Relaxed structures: In0.3125Al0.6875As0.3125Sb0.6875/In0.3125Al0.4375Ga0.25As0.4375Sb0.5625 on GaSb(001)

Each layer is strained to the substrate's lattice, and an alloy is one quasirandom cell.

Bulk In0.3125Al0.4375Ga0.25As0.4375Sb0.5625, strained in its (001) plane (7 Al, 7 As, 4 Ga, 5 In and 9 Sb atoms), relaxed in r2SCAN+rVV10:
32
Lattice="8.6394 0 0 0 8.6394 0 0 0 11.9873" pbc="T T T"
In 4.343 8.497 0.664
Al 8.611 8.604 0.784
Al 4.336 4.459 0.852
Al 8.615 4.374 0.972
As 2.174 4.46 2.202
As 6.457 4.377 2.298
Sb 2.104 8.531 2.286
Sb 6.53 8.615 2.4
In 2.214 2.281 3.703
Al 6.416 2.315 3.735
Al 6.503 6.349 3.817
Ga 2.128 6.379 3.78
As 4.312 6.42 5.027
As 4.405 2.223 5.137
As 0.003 6.402 5.201
Sb 8.572 2.196 5.337
In 4.357 8.603 6.515
Ga 8.619 8.465 6.647
In 4.269 4.365 6.67
Al 0.093 4.471 6.758
As 2.101 4.457 8.177
Sb 2.121 8.516 8.181
Sb 6.56 4.359 8.26
Sb 6.529 8.573 8.284
In 2.109 2.272 9.649
Al 6.524 2.179 9.746
Ga 2.219 6.365 9.753
Ga 6.393 6.428 9.837
As 4.303 6.32 11.175
Sb 4.375 2.288 11.272
Sb 8.633 6.43 11.275
Sb 8.58 2.218 11.402

A superlattice of the two layers (29 Al, 18 As, 5 Ga, 14 In and 30 Sb atoms), relaxed in r2SCAN:
96
Lattice="8.6394 0 0 0 8.6394 0 0 0 36.387" pbc="T T T"
Al 4.336 4.338 0.567
Al 4.406 8.597 0.646
Al 0.005 4.443 0.665
In 8.578 8.515 0.698
Sb 2.196 4.326 2.149
Sb 6.458 4.444 2.125
As 6.368 8.527 2.177
Sb 2.269 0.01 2.284
In 6.459 2.098 3.658
Al 6.417 6.57 3.69
Al 2.174 2.23 3.79
Al 2.203 6.429 3.758
Sb 8.612 6.393 5.198
Sb 4.332 6.396 5.324
Sb 0.037 2.261 5.361
Sb 4.279 2.273 5.396
In 0.042 8.584 6.891
Al 4.425 4.363 7.028
Al 8.541 4.394 6.97
In 4.274 8.629 6.968
As 6.495 4.453 8.423
Sb 2.152 4.352 8.497
Sb 6.505 8.534 8.589
Sb 2.126 8.619 8.71
In 6.546 2.298 9.983
Al 2.064 2.21 10.106
Al 6.481 6.346 10.069
Al 2.17 6.432 10.174
As 8.625 6.361 11.416
As 0.055 2.251 11.523
As 4.346 6.45 11.497
Sb 4.262 2.16 11.61
Al 0.032 4.337 12.841
In 8.584 8.592 12.936
Al 4.295 4.447 12.966
Al 4.411 8.486 13.003
Sb 6.524 4.403 14.367
Sb 2.119 4.359 14.488
As 6.408 8.532 14.477
Sb 2.243 8.605 14.584
Al 6.506 6.53 15.935
In 6.463 2.109 15.968
Al 2.161 2.204 16.057
Al 2.121 6.442 16.119
Sb 4.374 6.338 17.508
Sb 8.571 6.464 17.619
Sb 0.054 2.188 17.677
Sb 4.252 2.283 17.666
In 4.358 8.573 19.131
Al 8.609 8.625 19.14
Al 4.346 4.378 19.305
Al 8.61 4.35 19.267
As 2.144 4.449 20.582
As 6.495 4.333 20.686
Sb 2.079 8.524 20.687
Sb 6.569 0.005 20.812
In 2.181 2.277 22.106
Al 6.441 2.313 22.17
Al 6.515 6.341 22.187
Ga 2.117 6.369 22.174
As 4.32 6.413 23.41
As 4.394 2.224 23.527
As 8.636 6.396 23.605
Sb 8.575 2.197 23.78
In 4.36 8.6 24.913
In 4.274 4.364 25.074
Ga 8.621 8.456 25.065
Al 0.092 4.476 25.175
As 2.101 4.459 26.588
Sb 2.123 8.511 26.594
Sb 6.563 4.359 26.68
Sb 6.531 8.575 26.7
In 2.097 2.273 28.064
Al 6.531 2.181 28.173
Ga 2.21 6.361 28.17
Ga 6.399 6.43 28.259
As 4.296 6.317 29.575
Sb 4.37 2.29 29.676
Sb 8.635 6.427 29.726
Sb 8.581 2.222 29.849
In 4.329 8.492 31.041
Al 4.326 4.463 31.239
Al 8.614 8.607 31.227
Al 8.612 4.373 31.431
As 2.214 4.454 32.643
As 6.401 4.385 32.718
Sb 2.128 8.535 32.713
Sb 6.493 8.603 32.794
Al 6.339 2.298 34.119
In 2.302 2.271 34.157
Ga 2.184 6.387 34.216
Al 6.455 6.36 34.248
As 0.006 6.356 35.524
Sb 8.539 2.261 35.591
As 4.318 6.461 35.617
As 4.446 2.163 35.709
